Relaxed structures: P63/mmc Al5C3N(0001) on Fm-3m NiO(100)

7 cells of Al5C3N(0001) on 4 of NiO(100), with [1-100] along [011]; the film is strained by +2.1% and +0.8% in the plane and −0.5% along its normal. The learned potential PET-MAD placed the film on the substrate, for up to three pairs of terminations. DFT then relaxed up to 6 Å on each side of the interface, with the rest of the substrate held and the rest of the film rigid, and the same atoms of each slab alone.

The interface (70 Al, 42 C, 14 N, 72 Ni and 72 O atoms), relaxed in r2SCAN+rVV10:
270
Lattice="-5.8727 0 0 -2.9364 -11.725 0 0 0 51.2" pbc="T T F"
O -7.343 -10.283 6.702
O -4.407 -10.283 6.702
Ni -5.875 -8.818 6.716
Ni -2.939 -8.818 6.716
O -7.344 -7.352 6.701
O -4.407 -7.352 6.701
Ni -5.875 -5.886 6.713
Ni -2.939 -5.886 6.713
O -4.407 -4.421 6.702
O -1.471 -4.421 6.702
Ni -5.875 -2.955 6.716
Ni -2.939 -2.955 6.716
O -4.407 -1.49 6.701
O -1.471 -1.49 6.701
Ni -5.875 -0.024 6.713
Ni -2.939 -0.024 6.713
Ni -7.344 -10.284 8.812
Ni -4.407 -10.284 8.812
O -5.876 -8.818 8.834
O -2.939 -8.818 8.834
Ni -7.344 -7.353 8.812
Ni -4.407 -7.353 8.812
O -5.875 -5.887 8.83
O -2.938 -5.887 8.83
Ni -4.407 -4.421 8.812
Ni -1.471 -4.421 8.812
O -5.876 -2.956 8.834
O -2.939 -2.956 8.834
Ni -4.407 -1.49 8.812
Ni -1.471 -1.49 8.812
O -5.875 -0.025 8.83
O -2.938 -0.025 8.83
O -7.342 -10.284 10.933
O -4.405 -10.284 10.933
Ni -5.874 -8.819 10.916
Ni -2.937 -8.819 10.916
O -7.342 -7.354 10.934
O -4.406 -7.354 10.934
Ni -5.874 -5.888 10.915
Ni -2.938 -5.888 10.915
O -4.405 -4.422 10.933
O -1.469 -4.422 10.933
Ni -5.874 -2.956 10.916
Ni -2.937 -2.956 10.916
O -4.406 -1.491 10.934
O -1.469 -1.491 10.934
Ni -5.874 -0.025 10.915
Ni -2.938 -0.025 10.915
Ni -7.341 -10.285 13.025
Ni -4.404 -10.285 13.025
O -5.873 -8.819 13.025
O -2.936 -8.819 13.025
Ni -7.341 -7.354 13.025
Ni -4.404 -7.354 13.025
O -5.873 -5.888 13.025
O -2.936 -5.888 13.025
Ni -4.404 -4.423 13.025
Ni -1.468 -4.423 13.025
O -5.873 -2.957 13.025
O -2.936 -2.957 13.025
Ni -4.404 -1.491 13.025
Ni -1.468 -1.491 13.025
O -5.873 -0.026 13.025
O -2.936 -0.026 13.025
O -7.341 -10.28 15.099
O -4.404 -10.28 15.099
Ni -5.873 -8.814 15.099
Ni -2.936 -8.814 15.099
O -7.341 -7.349 15.099
O -4.404 -7.349 15.099
Ni -5.873 -5.883 15.099
Ni -2.936 -5.883 15.099
O -4.404 -4.417 15.099
O -1.468 -4.417 15.099
Ni -5.873 -2.952 15.099
Ni -2.936 -2.952 15.099
O -4.404 -1.486 15.099
O -1.468 -1.486 15.099
Ni -5.873 -0.021 15.099
Ni -2.936 -0.021 15.099
Ni -7.341 -10.275 17.174
Ni -4.404 -10.275 17.174
O -5.873 -8.809 17.174
O -2.936 -8.809 17.174
Ni -7.341 -7.343 17.174
Ni -4.404 -7.343 17.174
O -5.873 -5.878 17.174
O -2.936 -5.878 17.174
Ni -4.404 -4.412 17.174
Ni -1.468 -4.412 17.174
O -5.873 -2.947 17.174
O -2.936 -2.947 17.174
Ni -4.404 -1.481 17.174
Ni -1.468 -1.481 17.174
O -5.873 -0.015 17.174
O -2.936 -0.015 17.174
O -1.466 -4.415 19.24
Ni -5.863 -2.943 19.25
Ni -2.936 -2.942 19.247
O -1.466 -1.471 19.241
O -7.336 -10.262 19.279
O -4.401 -10.265 19.279
Ni -5.869 -8.806 19.288
Ni -2.933 -8.805 19.287
O -7.338 -7.346 19.278
O -4.4 -7.349 19.279
Ni -5.865 -5.886 19.267
Ni -2.935 -5.883 19.269
O -4.398 -4.417 19.254
O -4.398 -1.469 19.255
Ni -5.865 0 19.267
Ni -2.935 -0.002 19.27
Ni -4.408 -4.405 21.335
Ni -1.436 -4.396 21.289
O -5.828 -2.935 21.319
O -2.958 -2.938 21.316
Ni -4.408 -1.466 21.336
Ni -1.438 -1.474 21.291
O -8.777 -11.718 21.363
Ni -4.393 -10.283 21.386
Ni -7.337 -10.249 21.389
O -5.867 -8.801 21.413
O -2.932 -8.798 21.414
Ni -7.329 -7.315 21.383
Ni -4.401 -7.347 21.387
O -5.84 -5.878 21.362
O -2.953 -5.876 21.367
O -2.953 0.001 21.368
O -1.421 -4.353 23.239
O -1.418 -1.52 23.241
O -7.347 -7.184 23.445
Ni -2.889 -2.939 23.354
Ni -8.781 -11.723 23.506
O -4.411 -10.412 23.456
O -7.354 -10.189 23.517
Ni -5.814 -8.92 23.537
Ni -2.878 -8.674 23.536
O -4.417 -7.4 23.519
Ni -5.848 -5.875 23.509
Ni -2.887 -5.705 23.456
O -4.405 -4.389 23.492
Ni -5.889 -2.938 23.523
O -4.404 -1.482 23.491
Ni -2.883 -0.173 23.459
Al -4.571 -4.553 25.439
Al -4.57 -1.311 25.438
Al -4.572 -11.131 25.514
Al -7.504 -9.783 25.46
Al -4.568 -7.804 25.461
Al -1.637 -6.451 25.522
Al -1.666 -2.929 25.708
C -8.537 -11.4 25.796
C -5.602 -9.487 25.809
C -2.665 -8.099 25.809
C -5.601 -6.188 25.797
C -2.643 -4.686 25.797
C -5.596 -2.932 25.798
C -2.643 -1.173 25.796
Al -8.546 -11.355 27.715
Al -5.625 -9.542 27.725
Al -2.688 -8.046 27.725
Al -5.609 -6.233 27.716
Al -2.69 -4.681 27.737
Al -5.573 -2.931 27.723
Al -2.69 -1.177 27.735
C -4.648 -11.283 28.724
C -7.585 -9.652 28.737
C -4.649 -7.936 28.737
C -1.711 -6.303 28.723
C -4.641 -4.601 28.737
C -1.71 -2.93 28.683
C -4.641 -1.261 28.736
Al -6.616 -11.281 29.718
Al -3.679 -9.65 29.718
Al -6.616 -7.937 29.718
Al -3.679 -6.306 29.718
Al -6.604 -4.603 29.712
Al -3.664 -2.93 29.71
Al -0.732 -1.259 29.712
C -6.606 -11.306 31.631
C -3.67 -9.631 31.631
C -6.606 -7.956 31.631
C -3.67 -6.281 31.631
C -6.606 -4.606 31.631
C -3.67 -2.931 31.631
C -0.734 -1.256 31.631
Al -4.658 -11.306 31.915
Al -7.595 -9.631 31.915
Al -4.658 -7.956 31.915
Al -1.722 -6.281 31.915
Al -4.658 -4.606 31.915
Al -1.722 -2.931 31.915
Al -4.658 -1.256 31.915
Al -6.608 -11.306 33.89
N -4.659 -11.305 33.891
N -7.596 -9.63 33.891
Al -3.672 -9.631 33.89
Al -6.609 -7.956 33.89
N -4.659 -7.955 33.891
Al -3.672 -6.281 33.89
N -1.723 -6.28 33.891
Al -6.608 -4.606 33.89
N -4.659 -4.605 33.891
Al -3.672 -2.931 33.89
N -1.723 -2.93 33.891
N -4.659 -1.255 33.891
Al -0.736 -1.256 33.89
Al -4.659 -11.307 35.865
Al -7.596 -9.632 35.865
Al -4.659 -7.957 35.865
Al -1.723 -6.282 35.865
Al -4.659 -4.607 35.865
Al -1.723 -2.932 35.865
Al -4.659 -1.257 35.865
C -6.607 -11.308 36.15
C -3.671 -9.633 36.15
C -6.607 -7.958 36.15
C -3.671 -6.283 36.15
C -6.607 -4.608 36.15
C -3.671 -2.933 36.15
C -0.734 -1.258 36.15
Al -6.615 -11.307 38.066
Al -3.679 -9.632 38.066
Al -6.615 -7.957 38.066
Al -3.678 -6.282 38.066
Al -6.615 -4.607 38.066
Al -3.679 -2.932 38.066
Al -0.742 -1.257 38.066
C -4.649 -11.307 39.055
C -7.585 -9.632 39.055
C -4.649 -7.957 39.055
C -1.713 -6.282 39.055
C -4.649 -4.607 39.055
C -1.713 -2.932 39.055
C -4.649 -1.257 39.055
Al -8.555 -11.307 40.041
Al -5.619 -9.632 40.041
Al -2.682 -7.957 40.041
Al -5.619 -6.282 40.041
Al -2.682 -4.607 40.041
Al -5.619 -2.932 40.041
Al -2.682 -1.257 40.041
C -8.559 -11.31 41.954
C -5.622 -9.635 41.954
C -2.686 -7.96 41.954
C -5.622 -6.285 41.954
C -2.686 -4.61 41.954
C -5.622 -2.935 41.954
C -2.686 -1.26 41.954
Al -4.634 -11.311 42.266
Al -7.571 -9.636 42.266
Al -4.634 -7.961 42.266
Al -1.698 -6.286 42.266
Al -4.634 -4.611 42.266
Al -1.698 -2.936 42.266
Al -4.634 -1.261 42.266
Al -8.558 -11.311 44.141
Al -5.621 -9.636 44.141
Al -2.685 -7.961 44.141
Al -5.621 -6.286 44.141
Al -2.685 -4.611 44.141
Al -5.621 -2.936 44.141
Al -2.685 -1.261 44.141
N -4.635 -11.312 44.281
N -7.572 -9.637 44.281
N -4.635 -7.962 44.281
N -1.699 -6.287 44.281
N -4.635 -4.612 44.281
N -1.699 -2.937 44.281
N -4.635 -1.262 44.281

The strained slab of P63/mmc Al5C3N(0001) alone (70 Al, 42 C and 14 N atoms), relaxed in r2SCAN+rVV10:
126
Lattice="-5.8727 0 0 -2.9364 -11.725 0 0 0 32" pbc="T T F"
Al -4.607 -11.305 6.655
Al -7.543 -9.63 6.655
Al -4.607 -7.955 6.655
Al -1.671 -6.28 6.655
Al -4.607 -4.605 6.655
Al -1.671 -2.93 6.655
Al -4.607 -1.255 6.656
C -8.531 -11.305 6.864
C -5.594 -9.63 6.864
C -2.658 -7.955 6.864
C -5.594 -6.28 6.864
C -2.658 -4.605 6.864
C -5.594 -2.93 6.864
C -2.658 -1.255 6.864
Al -8.524 -11.305 8.802
Al -5.587 -9.63 8.802
Al -2.651 -7.955 8.802
Al -5.587 -6.28 8.802
Al -2.651 -4.605 8.802
Al -5.587 -2.93 8.802
Al -2.651 -1.255 8.802
C -4.617 -11.304 9.8
C -7.554 -9.63 9.8
C -4.617 -7.955 9.8
C -1.681 -6.279 9.8
C -4.617 -4.604 9.8
C -1.681 -2.929 9.8
C -4.617 -1.254 9.8
Al -6.584 -11.304 10.789
Al -3.647 -9.629 10.789
Al -6.584 -7.954 10.789
Al -3.647 -6.279 10.789
Al -6.584 -4.604 10.789
Al -3.647 -2.929 10.789
Al -0.711 -1.254 10.789
C -6.578 -11.304 12.704
C -3.641 -9.629 12.704
C -6.578 -7.954 12.704
C -3.641 -6.279 12.704
C -6.578 -4.604 12.704
C -3.641 -2.929 12.704
C -0.705 -1.254 12.704
Al -4.63 -11.303 12.988
Al -7.566 -9.628 12.988
Al -4.63 -7.953 12.988
Al -1.694 -6.278 12.988
Al -4.63 -4.603 12.988
Al -1.694 -2.928 12.988
Al -4.63 -1.253 12.988
Al -6.58 -11.303 14.963
N -4.631 -11.302 14.964
N -7.567 -9.627 14.964
Al -3.644 -9.628 14.963
Al -6.58 -7.953 14.963
N -4.631 -7.952 14.964
Al -3.644 -6.278 14.963
N -1.695 -6.277 14.964
Al -6.58 -4.603 14.963
N -4.631 -4.602 14.964
Al -3.644 -2.928 14.963
N -1.695 -2.927 14.964
N -4.631 -1.252 14.964
Al -0.707 -1.253 14.963
Al -4.631 -11.305 16.939
Al -7.567 -9.63 16.939
Al -4.631 -7.955 16.939
Al -1.695 -6.279 16.939
Al -4.631 -4.604 16.939
Al -1.695 -2.929 16.939
Al -4.631 -1.254 16.939
C -6.579 -11.305 17.223
C -3.642 -9.63 17.223
C -6.579 -7.955 17.223
C -3.642 -6.28 17.223
C -6.579 -4.605 17.223
C -3.642 -2.93 17.223
C -0.706 -1.255 17.223
Al -6.587 -11.304 19.14
Al -3.65 -9.629 19.14
Al -6.587 -7.954 19.14
Al -3.65 -6.279 19.14
Al -6.587 -4.604 19.14
Al -3.65 -2.929 19.14
Al -0.714 -1.254 19.14
C -4.621 -11.304 20.129
C -7.557 -9.629 20.129
C -4.621 -7.954 20.129
C -1.684 -6.279 20.129
C -4.621 -4.604 20.129
C -1.684 -2.929 20.129
C -4.621 -1.254 20.129
Al -8.527 -11.304 21.114
Al -5.59 -9.629 21.114
Al -2.654 -7.954 21.114
Al -5.59 -6.279 21.114
Al -2.654 -4.604 21.114
Al -5.59 -2.929 21.114
Al -2.654 -1.254 21.114
C -8.53 -11.307 23.027
C -5.594 -9.632 23.027
C -2.658 -7.957 23.027
C -5.594 -6.282 23.027
C -2.658 -4.607 23.027
C -5.594 -2.932 23.027
C -2.658 -1.257 23.027
Al -4.606 -11.308 23.339
Al -7.542 -9.633 23.339
Al -4.606 -7.958 23.339
Al -1.669 -6.283 23.339
Al -4.606 -4.608 23.339
Al -1.669 -2.933 23.339
Al -4.606 -1.258 23.339
Al -8.529 -11.309 25.215
Al -5.593 -9.634 25.215
Al -2.657 -7.959 25.215
Al -5.593 -6.284 25.215
Al -2.657 -4.609 25.215
Al -5.593 -2.934 25.215
Al -2.657 -1.259 25.215
N -4.607 -11.31 25.354
N -7.543 -9.635 25.354
N -4.607 -7.96 25.354
N -1.671 -6.285 25.354
N -4.607 -4.61 25.354
N -1.671 -2.935 25.354
N -4.607 -1.26 25.354

The interface (70 Al, 42 C, 14 N, 72 Ni and 72 O atoms), relaxed in r2SCAN+rVV10:
270
Lattice="-5.8727 0 0 -2.9364 -11.725 0 0 0 51.2" pbc="T T F"
O -7.343 -10.283 6.662
O -4.407 -10.283 6.662
Ni -5.875 -8.818 6.676
Ni -2.939 -8.818 6.676
O -7.344 -7.352 6.662
O -4.407 -7.352 6.662
Ni -5.875 -5.886 6.673
Ni -2.939 -5.886 6.673
O -4.407 -4.421 6.662
O -1.471 -4.421 6.662
Ni -5.875 -2.955 6.676
Ni -2.939 -2.955 6.676
O -4.407 -1.49 6.662
O -1.471 -1.49 6.662
Ni -5.875 -0.024 6.673
Ni -2.939 -0.024 6.673
Ni -7.344 -10.284 8.772
Ni -4.407 -10.284 8.772
O -5.876 -8.818 8.794
O -2.939 -8.818 8.794
Ni -7.344 -7.353 8.772
Ni -4.407 -7.353 8.772
O -5.875 -5.887 8.79
O -2.938 -5.887 8.79
Ni -4.407 -4.421 8.772
Ni -1.471 -4.421 8.772
O -5.876 -2.956 8.794
O -2.939 -2.956 8.794
Ni -4.407 -1.49 8.772
Ni -1.471 -1.49 8.772
O -5.875 -0.025 8.79
O -2.938 -0.025 8.79
O -7.342 -10.284 10.893
O -4.405 -10.284 10.893
Ni -5.874 -8.819 10.876
Ni -2.937 -8.819 10.876
O -7.342 -7.354 10.894
O -4.406 -7.354 10.894
Ni -5.874 -5.888 10.875
Ni -2.938 -5.888 10.875
O -4.405 -4.422 10.893
O -1.469 -4.422 10.893
Ni -5.874 -2.956 10.876
Ni -2.937 -2.956 10.876
O -4.406 -1.491 10.894
O -1.469 -1.491 10.894
Ni -5.874 -0.025 10.875
Ni -2.938 -0.025 10.875
Ni -7.341 -10.285 12.985
Ni -4.404 -10.285 12.985
O -5.873 -8.819 12.985
O -2.936 -8.819 12.985
Ni -7.341 -7.354 12.985
Ni -4.404 -7.354 12.985
O -5.873 -5.888 12.985
O -2.936 -5.888 12.985
Ni -4.404 -4.423 12.985
Ni -1.468 -4.423 12.985
O -5.873 -2.957 12.985
O -2.936 -2.957 12.985
Ni -4.404 -1.491 12.985
Ni -1.468 -1.491 12.985
O -5.873 -0.026 12.985
O -2.936 -0.026 12.985
O -7.341 -10.28 15.059
O -4.404 -10.28 15.059
Ni -5.873 -8.814 15.059
Ni -2.936 -8.814 15.059
O -7.341 -7.349 15.059
O -4.404 -7.349 15.059
Ni -5.873 -5.883 15.059
Ni -2.936 -5.883 15.059
O -4.404 -4.417 15.059
O -1.468 -4.417 15.059
Ni -5.873 -2.952 15.059
Ni -2.936 -2.952 15.059
O -4.404 -1.486 15.059
O -1.468 -1.486 15.059
Ni -5.873 -0.021 15.059
Ni -2.936 -0.021 15.059
Ni -7.341 -10.275 17.134
Ni -4.404 -10.275 17.134
O -5.873 -8.809 17.134
O -2.936 -8.809 17.134
Ni -7.341 -7.343 17.134
Ni -4.404 -7.343 17.134
O -5.873 -5.878 17.134
O -2.936 -5.878 17.134
Ni -4.404 -4.412 17.134
Ni -1.468 -4.412 17.134
O -5.873 -2.947 17.134
O -2.936 -2.947 17.134
Ni -4.404 -1.481 17.134
Ni -1.468 -1.481 17.134
O -5.873 -0.015 17.134
O -2.936 -0.015 17.134
O -7.337 -10.266 19.226
O -4.407 -10.267 19.213
Ni -5.876 -8.797 19.231
Ni -2.93 -8.797 19.228
O -7.338 -7.335 19.237
O -4.405 -7.34 19.223
Ni -5.871 -5.872 19.236
Ni -2.935 -5.872 19.236
O -4.402 -4.412 19.232
O -1.468 -4.406 19.221
Ni -5.867 -2.948 19.227
Ni -2.939 -2.947 19.229
O -4.4 -1.477 19.224
O -1.47 -1.476 19.21
Ni -5.866 -0.01 19.221
Ni -2.94 -0.01 19.219
Ni -7.35 -10.252 21.318
Ni -4.386 -10.258 21.268
O -5.909 -8.791 21.339
O -2.9 -8.791 21.326
Ni -7.343 -7.312 21.348
Ni -4.396 -7.337 21.308
O -5.878 -5.867 21.337
O -2.928 -5.869 21.333
Ni -4.405 -4.412 21.343
Ni -1.46 -4.387 21.311
O -5.843 -2.93 21.316
O -2.963 -2.934 21.328
Ni -4.412 -1.475 21.317
Ni -1.45 -1.467 21.27
O -5.833 0 21.308
O -2.974 -0.004 21.309
O -4.377 -10.284 23.223
O -1.448 -1.43 23.231
Ni -5.833 -11.716 23.34
O -4.399 -7.387 23.297
O -1.459 -4.332 23.309
Ni -5.811 -8.885 23.415
Ni -2.88 -2.84 23.414
Ni -2.949 -8.745 23.46
Ni -5.815 -5.952 23.458
Ni -2.909 -5.742 23.452
O -4.409 -4.44 23.457
Ni -5.876 -2.992 23.458
Ni -0.028 -0.007 23.452
O -7.349 -10.241 23.569
O -7.356 -7.242 23.572
O -4.414 -1.486 23.567
Al -7.553 -10.127 25.513
Al -7.543 -6.848 25.53
Al -4.613 -1.663 25.505
N -2.722 -8.493 25.624
N -5.615 -6.647 25.65
N -2.685 -5.158 25.634
N -5.65 -3.307 25.626
N -5.661 -0.032 25.618
N -5.619 -10.049 25.692
Al -4.615 -4.97 25.698
N -2.683 -1.763 25.688
Al -1.691 -3.451 25.848
Al -4.627 -8.358 25.87
Al -1.696 -0.043 25.899
Al -2.694 -5.153 27.649
Al -5.671 -10.059 27.688
Al -2.662 -8.451 27.654
Al -5.66 -6.664 27.655
Al -5.609 -3.324 27.661
Al -2.735 -1.749 27.683
Al -5.596 -0.033 27.662
C -4.644 -8.369 27.95
C -1.708 -3.434 27.948
C -7.585 -10.102 28.009
C -1.704 -6.786 27.988
C -4.638 -5.013 27.95
C -4.647 -1.687 28.014
C -1.713 -0.041 27.953
Al -7.593 -10.092 29.91
Al -4.648 -8.388 29.878
Al -1.712 -6.759 29.896
Al -4.646 -5.039 29.876
Al -1.714 -3.412 29.877
Al -4.654 -1.699 29.913
Al -1.714 -0.038 29.883
C -5.62 -10.086 30.883
C -2.683 -8.411 30.883
C -5.62 -6.736 30.883
C -2.683 -5.061 30.883
C -5.62 -3.386 30.883
C -2.683 -1.711 30.883
C -5.62 -0.036 30.883
Al -3.655 -10.086 31.872
Al -6.591 -8.411 31.872
Al -3.655 -6.736 31.872
Al -6.591 -5.061 31.872
Al -3.655 -3.386 31.872
Al -0.718 -1.711 31.872
Al -3.655 -0.036 31.872
C -3.663 -10.085 33.788
C -6.599 -8.41 33.788
C -3.663 -6.735 33.788
C -6.599 -5.06 33.788
C -3.663 -3.385 33.788
C -0.726 -1.71 33.788
C -3.663 -0.035 33.788
Al -5.61 -10.085 34.072
Al -2.674 -8.41 34.072
Al -5.61 -6.735 34.072
Al -2.674 -5.06 34.072
Al -5.61 -3.385 34.072
Al -2.673 -1.71 34.072
Al -5.61 -0.035 34.072
N -5.61 -10.086 36.048
Al -3.661 -10.085 36.048
Al -6.597 -8.41 36.048
N -2.673 -8.411 36.048
N -5.61 -6.736 36.048
Al -3.661 -6.735 36.048
Al -6.597 -5.06 36.048
N -2.673 -5.061 36.048
N -5.61 -3.386 36.048
Al -3.661 -3.385 36.048
N -2.673 -1.711 36.048
Al -0.724 -1.71 36.048
N -5.61 -0.036 36.048
Al -3.661 -0.035 36.048
Al -5.61 -10.084 38.024
Al -2.673 -8.409 38.024
Al -5.61 -6.734 38.024
Al -2.673 -5.059 38.024
Al -5.61 -3.384 38.024
Al -2.673 -1.709 38.024
Al -5.61 -0.034 38.024
C -3.662 -10.084 38.307
C -6.599 -8.409 38.307
C -3.662 -6.734 38.307
C -6.599 -5.059 38.307
C -3.662 -3.384 38.307
C -0.726 -1.709 38.307
C -3.662 -0.034 38.307
Al -3.657 -10.089 40.222
Al -6.593 -8.414 40.222
Al -3.657 -6.739 40.222
Al -6.593 -5.064 40.222
Al -3.657 -3.389 40.222
Al -0.72 -1.714 40.222
Al -3.657 -0.039 40.222
C -5.625 -10.088 41.202
C -2.688 -8.413 41.202
C -5.625 -6.738 41.202
C -2.688 -5.063 41.202
C -5.625 -3.388 41.202
C -2.688 -1.713 41.202
C -5.625 -0.038 41.202
Al -7.588 -10.088 42.201
Al -4.651 -8.413 42.201
Al -1.715 -6.738 42.201
Al -4.651 -5.063 42.201
Al -1.715 -3.388 42.201
Al -4.651 -1.713 42.201
Al -1.715 -0.038 42.201
C -7.586 -10.09 44.144
C -4.65 -8.415 44.144
C -1.713 -6.74 44.144
C -4.65 -5.065 44.144
C -1.713 -3.39 44.144
C -4.65 -1.715 44.144
C -1.713 -0.04 44.144
Al -5.637 -10.088 44.366
Al -2.7 -8.414 44.366
Al -5.637 -6.739 44.366
Al -2.7 -5.064 44.366
Al -5.637 -3.389 44.366
Al -2.7 -1.714 44.366
Al -5.637 -0.039 44.366

The strained slab of P63/mmc Al5C3N(0001) alone (70 Al, 42 C and 14 N atoms), relaxed in r2SCAN+rVV10:
126
Lattice="-5.8727 0 0 -2.9364 -11.725 0 0 0 32" pbc="T T F"
N -5.626 -10.077 6.655
N -2.691 -8.402 6.655
N -5.627 -6.727 6.655
N -2.69 -5.052 6.655
N -5.627 -3.377 6.655
N -2.691 -1.702 6.655
N -5.626 -0.027 6.655
Al -7.577 -10.077 6.792
Al -4.641 -8.402 6.792
Al -1.705 -6.727 6.792
Al -4.64 -5.052 6.792
Al -1.705 -3.377 6.792
Al -4.641 -1.702 6.792
Al -1.704 -0.027 6.792
Al -5.626 -10.077 8.662
Al -2.69 -8.402 8.662
Al -5.626 -6.727 8.662
Al -2.69 -5.052 8.662
Al -5.626 -3.377 8.662
Al -2.69 -1.702 8.662
Al -5.626 -0.027 8.662
C -7.574 -10.077 8.967
C -4.638 -8.402 8.967
C -1.701 -6.727 8.967
C -4.638 -5.052 8.967
C -1.701 -3.377 8.967
C -4.638 -1.702 8.967
C -1.701 -0.027 8.967
Al -7.58 -10.076 10.879
Al -4.643 -8.401 10.879
Al -1.707 -6.726 10.879
Al -4.643 -5.051 10.879
Al -1.707 -3.376 10.879
Al -4.643 -1.701 10.879
Al -1.707 -0.026 10.879
C -5.613 -10.076 11.87
C -2.676 -8.401 11.87
C -5.613 -6.726 11.87
C -2.676 -5.051 11.87
C -5.613 -3.376 11.87
C -2.676 -1.701 11.87
C -5.613 -0.026 11.87
Al -3.648 -10.076 12.859
Al -6.584 -8.401 12.859
Al -3.648 -6.726 12.859
Al -6.584 -5.051 12.859
Al -3.648 -3.376 12.859
Al -0.711 -1.701 12.859
Al -3.648 -0.026 12.859
C -3.656 -10.075 14.776
C -6.592 -8.4 14.776
C -3.656 -6.725 14.776
C -6.592 -5.05 14.776
C -3.656 -3.375 14.776
C -0.719 -1.7 14.776
C -3.656 -0.025 14.776
Al -5.603 -10.075 15.059
Al -2.666 -8.4 15.059
Al -5.603 -6.725 15.059
Al -2.666 -5.05 15.059
Al -5.603 -3.375 15.059
Al -2.666 -1.7 15.059
Al -5.603 -0.025 15.059
N -5.603 -10.076 17.035
Al -3.654 -10.075 17.035
Al -6.59 -8.4 17.035
N -2.666 -8.401 17.035
N -5.603 -6.726 17.035
Al -3.654 -6.725 17.035
Al -6.59 -5.05 17.035
N -2.666 -5.051 17.035
N -5.603 -3.376 17.035
Al -3.653 -3.375 17.035
N -2.666 -1.701 17.035
Al -0.717 -1.7 17.035
N -5.603 -0.026 17.035
Al -3.653 -0.025 17.035
Al -5.602 -10.074 19.011
Al -2.666 -8.399 19.011
Al -5.602 -6.724 19.011
Al -2.666 -5.049 19.011
Al -5.602 -3.374 19.011
Al -2.666 -1.699 19.011
Al -5.602 -0.024 19.011
C -3.655 -10.074 19.295
C -6.591 -8.399 19.295
C -3.655 -6.724 19.295
C -6.591 -5.049 19.295
C -3.655 -3.374 19.295
C -0.719 -1.699 19.295
C -3.655 -0.024 19.295
Al -3.649 -10.079 21.209
Al -6.586 -8.404 21.209
Al -3.649 -6.729 21.209
Al -6.586 -5.054 21.209
Al -3.649 -3.379 21.209
Al -0.713 -1.704 21.209
Al -3.649 -0.029 21.209
C -5.618 -10.078 22.189
C -2.681 -8.403 22.189
C -5.618 -6.728 22.189
C -2.681 -5.053 22.189
C -5.618 -3.378 22.189
C -2.681 -1.703 22.189
C -5.618 -0.028 22.189
Al -7.58 -10.078 23.189
Al -4.644 -8.403 23.189
Al -1.708 -6.728 23.189
Al -4.644 -5.053 23.189
Al -1.708 -3.378 23.189
Al -4.644 -1.703 23.189
Al -1.708 -0.028 23.189
C -7.579 -10.08 25.132
C -4.642 -8.405 25.132
C -1.706 -6.73 25.132
C -4.642 -5.055 25.132
C -1.706 -3.38 25.132
C -4.642 -1.705 25.132
C -1.706 -0.03 25.132
Al -5.63 -10.078 25.353
Al -2.693 -8.403 25.353
Al -5.63 -6.728 25.353
Al -2.693 -5.053 25.353
Al -5.63 -3.378 25.353
Al -2.693 -1.703 25.353
Al -5.63 -0.028 25.353
